Relaxed surfaces of OTi2Cd2 (P-3m1)

Miller indices refer to the conventional cell with roughly a = 3.0 Å, c = 9.7 Å. A slab's termination, or an adsorbate's site, needn't be the most stable one. Unless it was free, the lattice is the bulk crystal's, which may come from another functional.

A (01-11) slab (12 Cd, 6 O and 12 Ti atoms), relaxed in r2SCAN:
30
Lattice="3.0603 0 0 -1.5302 9.8497 0 0 0 28.9896" pbc="T T F"
Cd 1.53 6.124 7.331
Ti 0 8.562 7.804
O 0 0.046 7.996
Cd 0 3.77 8.669
Ti 1.53 1.248 8.775
Cd 0 6.653 9.983
Ti 1.53 9.177 10.094
O 1.53 0.677 10.741
Ti 0 2.087 11.225
Cd 1.53 4.526 11.356
Cd 1.53 7.45 12.5
Ti 1.53 0.09 12.704
O 0 1.405 13.218
Ti 1.53 2.743 13.734
Cd 0 5.248 13.93
Cd 0 8.168 15.06
Ti 0 0.823 15.256
O 1.53 2.161 15.772
Ti 0 3.475 16.285
Cd 1.53 5.965 16.49
Cd 1.53 8.89 17.633
Ti 1.53 1.479 17.765
O 0 2.889 18.248
Ti 1.53 4.238 18.895
Cd 0 6.763 19.007
Ti 0 2.317 20.214
Cd 0 9.645 20.32
O 1.53 3.52 20.994
Ti 0 4.853 21.186
Cd 1.53 7.291 21.659

A (0001) slab (4 Cd, 2 O and 4 Ti atoms), relaxed in r2SCAN:
10
Lattice="3.0603 0 0 -1.5302 2.6503 0 0 0 31.1609" pbc="T T F"
Cd 0 1.767 7.335
Ti 1.53 0.883 9.695
O 0 0 10.833
Ti 0 1.767 11.978
Cd 1.53 0.883 14.328
Cd 0 1.767 16.833
Ti 1.53 0.883 19.183
O 0 0 20.328
Ti 0 1.767 21.466
Cd 1.53 0.883 23.826

A (01-12) slab (12 Cd, 6 O and 12 Ti atoms), relaxed in r2SCAN:
30
Lattice="3.0603 0 0 0 10.8669 0 0 0 26.7036" pbc="T T F"
Cd 1.53 2.571 7.372
Cd 1.53 5.738 7.438
O 1.53 9.616 7.442
Ti 0 8.266 7.555
Ti 0 0.103 7.898
Cd 0 3.913 9.604
Ti 1.53 9.397 9.646
O 0 10.861 9.936
Cd 0 6.905 10.071
Ti 1.53 1.464 10.156
Cd 1.53 5.171 11.995
Ti 0 10.739 11.996
O 1.53 1.271 12.245
Ti 0 2.706 12.367
Cd 1.53 8.259 12.374
Ti 1.53 1.172 14.337
Cd 0 6.486 14.33
O 0 2.607 14.458
Ti 1.53 4.006 14.708
Cd 0 9.574 14.708
Ti 0 2.414 16.548
Cd 1.53 7.841 16.633
O 1.53 3.884 16.768
Ti 0 5.348 17.057
Cd 1.53 10.832 17.099
Ti 1.53 3.775 18.806
Ti 1.53 6.48 19.149
Cd 0 1.308 19.332
O 0 5.129 19.262
Cd 0 9.007 19.266

A (01-19) slab (22 Cd, 11 O and 22 Ti atoms), relaxed in r2SCAN with the first 31 atoms held:
55
Lattice="3.0603 0 0 -1.5302 25.6699 0 0 0 29.6691" pbc="T T F"
O 0 4.925 11.896
Ti 0 8.628 12.148
Cd 1.53 15.244 12.247
Cd 1.53 22.739 12.525
Ti 1.53 3.685 12.624
O 1.53 7.388 12.876
Ti 1.53 11.091 13.127
Cd 0 17.707 13.227
Cd 0 25.202 13.504
Ti 0 6.148 13.604
O 0 9.851 13.855
Ti 0 13.554 14.107
Cd 1.53 20.169 14.206
Cd 0 1.995 14.484
Ti 1.53 8.611 14.583
O 1.53 12.313 14.835
Ti 1.53 16.016 15.086
Cd 0 22.632 15.185
Cd 1.53 4.458 15.463
Ti 0 11.073 15.562
O 0 14.776 15.814
Ti 0 18.479 16.066
Cd 1.53 25.095 16.165
Cd 0 6.92 16.443
Ti 1.53 13.536 16.542
O 1.53 17.239 16.793
Ti 1.53 20.942 17.045
Cd 1.53 1.887 17.144
Cd 1.53 9.383 17.422
Ti 0 15.999 17.521
O 0 19.701 17.773
Cd 0 2.922 7.451
Cd 1.53 5.443 8.285
Ti 1.53 1.259 9.326
Cd 0 7.876 9.294
O 1.53 25.579 9.822
Ti 0 3.788 10.178
Cd 1.53 10.324 10.285
Ti 0 24.606 10.769
O 1.53 2.497 10.943
Ti 1.53 6.181 11.155
Cd 0 12.784 11.263
Ti 0 1.181 11.633
Ti 0 23.446 18.036
Cd 0 11.842 18.406
Ti 1.53 18.446 18.514
O 1.53 22.13 18.727
Ti 0 0.021 18.9
Cd 1.53 14.303 19.384
Ti 0 20.839 19.491
O 0 24.718 19.847
Ti 1.53 23.368 20.343
Cd 0 16.751 20.375
Cd 1.53 19.184 21.384
Cd 0 21.705 22.218

A (01-13) slab (12 Cd, 6 O and 12 Ti atoms), relaxed in r2SCAN:
30
Lattice="3.0603 0 0 -1.5302 12.3778 0 0 0 26.6278" pbc="T T F"
Cd -0.001 3.713 7.396
O -0.001 0.016 8.145
Ti 1.529 1.427 8.347
Ti -0.001 11.097 8.498
Cd 1.529 8.64 8.888
Cd 1.529 5.546 9.26
Ti 0 3.22 10.249
Ti -0.001 0.227 10.347
O 1.53 1.722 10.376
Cd 0 10.239 11.228
Cd -0.001 7.177 11.278
Ti 1.531 4.84 12.219
O 0 3.399 12.318
Ti 1.529 1.979 12.418
Cd 1.531 12.013 13.231
Cd 1.53 8.877 13.397
Ti 0.001 6.533 14.21
O 1.53 5.113 14.31
Ti -0.001 3.672 14.408
Cd 1.531 1.335 15.35
Cd 0 10.651 15.4
O 0 6.791 16.252
Ti 1.531 8.285 16.281
Ti 1.531 5.292 16.379
Cd 0.001 2.966 17.368
Cd 1.531 12.25 17.74
Ti 0.001 9.793 18.13
Ti 0.001 7.085 18.281
O 1.531 8.496 18.482
Cd 1.531 4.799 19.232

A (10-19) slab (22 Cd, 11 O and 22 Ti atoms), relaxed in r2SCAN with the first 33 atoms held:
55
Lattice="3.0603 0 0 1.5302 25.6699 0 0 0 30.3221" pbc="T T F"
Ti 1.53 22.189 11.821
Cd 1.53 14.753 12.247
O 1.53 24.25 12.223
Ti 3.06 0.642 12.624
Ti 3.06 19.727 12.801
Cd 1.53 5.615 13.178
Cd 3.06 12.29 13.227
O 3.06 21.788 13.202
Ti 3.06 23.849 13.604
Ti 1.53 17.264 13.78
Cd 3.06 3.153 14.157
Cd 1.53 9.827 14.206
O 1.53 19.325 14.182
Ti 1.53 21.386 14.583
Ti 3.06 14.801 14.76
Cd 1.53 0.69 15.137
Cd 3.06 7.365 15.185
O 3.06 16.862 15.161
Ti 3.06 18.923 15.562
Ti 1.53 12.338 15.739
O 1.53 14.4 16.14
Cd 1.53 23.897 16.116
Cd 1.53 4.902 16.165
Ti 1.53 16.461 16.542
Ti 3.06 9.876 16.719
Cd 3.06 2.439 17.144
O 3.06 11.937 17.12
Cd 3.06 21.435 17.095
Ti 3.06 13.998 17.521
Ti 1.53 7.413 17.698
O 1.53 9.474 18.099
Cd 1.53 18.972 18.075
Ti 1.53 11.535 18.501
Cd 1.53 0.941 7.503
Cd 1.53 24.24 8.328
Cd 3.06 21.943 9.344
Ti 3.06 1.371 9.879
Cd 1.53 19.587 10.296
O 3.06 3.291 10.428
Ti 3.06 24.613 10.816
O 1.53 1.024 11.243
Cd 3.06 17.182 11.269
Ti 1.53 3.105 11.53
Ti 3.06 4.964 18.657
O 3.06 7.038 19.061
Cd 3.06 16.526 19.057
Ti 3.06 9.106 19.5
Ti 1.53 2.717 19.667
Cd 1.53 14.084 20.032
O 1.53 4.731 20.083
Ti 1.53 6.745 20.476
Cd 3.06 11.675 21.01
Ti 3.06 4.277 21.364
Cd 1.53 9.284 22.018
Cd 3.06 6.787 22.92

A (1 0 -1 10) slab (24 Cd, 12 O and 24 Ti atoms), relaxed in r2SCAN with the first 35 atoms held:
60
Lattice="3.0603 0 0 0 28.1496 0 0 0 29.6026" pbc="T T F"
Ti 0 24.31 11.649
Cd 0 16.863 11.816
O 0 26.356 12.122
Cd 0 7.699 12.428
Ti 1.53 21.815 12.542
Ti 0 0.252 12.595
Cd 1.53 14.368 12.709
O 1.53 23.861 13.015
Cd 1.53 5.204 13.321
Ti 0 19.32 13.435
Ti 1.53 25.907 13.488
Cd 0 11.873 13.602
O 0 21.366 13.908
Cd 0 2.709 14.214
Ti 1.53 16.824 14.328
Ti 0 23.411 14.381
Cd 1.53 9.377 14.495
O 1.53 18.87 14.801
Cd 1.53 0.213 15.107
Ti 0 14.329 15.222
Ti 1.53 20.916 15.274
Cd 0 6.882 15.388
O 0 16.375 15.694
Cd 0 25.868 16
Ti 1.53 11.834 16.115
Ti 0 18.421 16.167
Cd 1.53 4.387 16.282
O 1.53 13.88 16.588
Cd 1.53 23.372 16.894
Ti 0 9.339 17.008
Ti 1.53 15.926 17.06
Cd 0 1.892 17.175
O 0 11.384 17.481
Cd 0 20.877 17.787
Ti 0 13.43 17.954
Cd 1.53 1.052 7.407
Cd 0 26.7 8.235
Ti 1.53 3.534 9.066
Cd 1.53 24.28 9.139
Ti 0 1.082 9.835
Cd 0 21.825 10.029
O 0 3.111 10.339
Ti 1.53 26.803 10.748
Ti 0 5.124 10.8
Cd 1.53 19.347 10.919
O 1.53 0.703 11.256
Ti 1.53 2.762 11.713
Ti 1.53 6.853 17.873
O 1.53 8.897 18.357
Cd 1.53 18.391 18.684
Ti 1.53 10.962 18.857
Ti 0 4.344 18.956
O 0 6.453 19.205
Cd 0 15.909 19.574
Ti 0 8.512 19.729
O 1.53 4.143 20.097
Ti 1.53 6.073 20.526
Cd 1.53 13.444 20.47
Cd 0 11 21.374
Cd 1.53 8.475 22.184

A (10-19) slab (22 Cd, 11 O and 22 Ti atoms), relaxed in r2SCAN:
55
Lattice="3.0603 0 0 1.5302 25.6699 0 0 0 30.3221" pbc="T T F"
Cd 1.53 0.952 7.488
Cd 1.53 24.305 8.495
Ti 1.53 3.361 9.07
Cd 3.06 21.968 9.432
Ti 3.06 1.29 9.963
O 3.06 3.434 10.363
Cd 1.53 19.597 10.353
Ti 3.06 24.528 11
Cd 3.06 17.194 11.261
O 1.53 0.9 11.449
Ti 1.53 2.942 11.673
Ti 1.53 22.134 11.936
Cd 1.53 14.776 12.166
O 1.53 24.173 12.39
Ti 3.06 0.515 12.882
Ti 3.06 19.7 12.861
Cd 1.53 5.63 13.047
Cd 3.06 12.352 13.084
O 3.06 21.737 13.326
Ti 1.53 17.263 13.774
Ti 3.06 23.79 13.798
Cd 1.53 9.937 14.008
Cd 3.06 3.125 14.196
O 1.53 19.296 14.248
Ti 3.06 14.826 14.681
Ti 1.53 21.333 14.705
Cd 3.06 7.467 14.897
O 3.06 16.862 15.161
Cd 1.53 0.588 15.425
Ti 1.53 12.392 15.617
Ti 3.06 18.898 15.641
Cd 1.53 4.93 16.126
O 1.53 14.429 16.074
Cd 1.53 23.787 16.314
Ti 3.06 9.935 16.524
Ti 1.53 16.462 16.548
O 3.06 11.988 16.996
Cd 3.06 21.373 17.238
Cd 3.06 2.425 17.275
Ti 1.53 7.54 17.44
Ti 3.06 14.025 17.461
O 1.53 9.552 17.932
Cd 1.53 18.949 18.156
Ti 1.53 11.59 18.387
Ti 3.06 5.113 18.649
O 3.06 7.155 18.873
Cd 3.06 16.53 19.061
Ti 3.06 9.196 19.322
O 1.53 4.621 19.959
Cd 1.53 14.128 19.969
Ti 1.53 6.765 20.359
Cd 3.06 11.757 20.89
Ti 3.06 4.694 21.252
Cd 1.53 9.42 21.827
Cd 3.06 7.103 22.834

A (10-15) slab (14 Cd, 7 O and 14 Ti atoms), relaxed in r2SCAN with the first 20 atoms held:
35
Lattice="3.0603 0 0 1.5302 16.2971 0 0 0 30.1417" pbc="T T F"
Cd 1.53 12.606 11.978
Ti 3.06 3.309 12.651
O 3.06 1.212 12.757
Ti 1.53 15.412 12.863
Cd 3.06 6.115 13.535
Cd 3.06 10.451 13.521
Ti 1.53 1.154 14.194
O 3.06 15.354 14.299
Ti 3.06 13.257 14.405
Cd 1.53 3.96 15.078
Cd 1.53 8.296 15.064
Ti 1.53 15.296 15.736
O 1.53 13.199 15.842
Ti 1.53 11.102 15.948
Cd 3.06 1.805 16.621
Cd 3.06 6.141 16.606
Ti 3.06 13.141 17.279
O 3.06 11.044 17.385
Ti 3.06 8.947 17.491
Cd 3.06 15.947 18.163
Cd 1.53 2.444 7.596
Cd 3.06 0.321 8.936
Ti 3.06 3.406 9.811
O 3.06 5.44 9.987
Cd 3.06 14.638 10.48
Ti 1.53 5.349 11.092
O 1.53 3.309 11.211
Ti 1.53 1.231 11.289
Ti 1.53 11.099 18.843
O 1.53 9.025 18.9
Ti 1.53 6.975 18.99
Cd 1.53 13.915 19.706
Ti 3.06 8.948 20.241
Cd 3.06 11.821 21.218
Cd 1.53 9.41 22.584
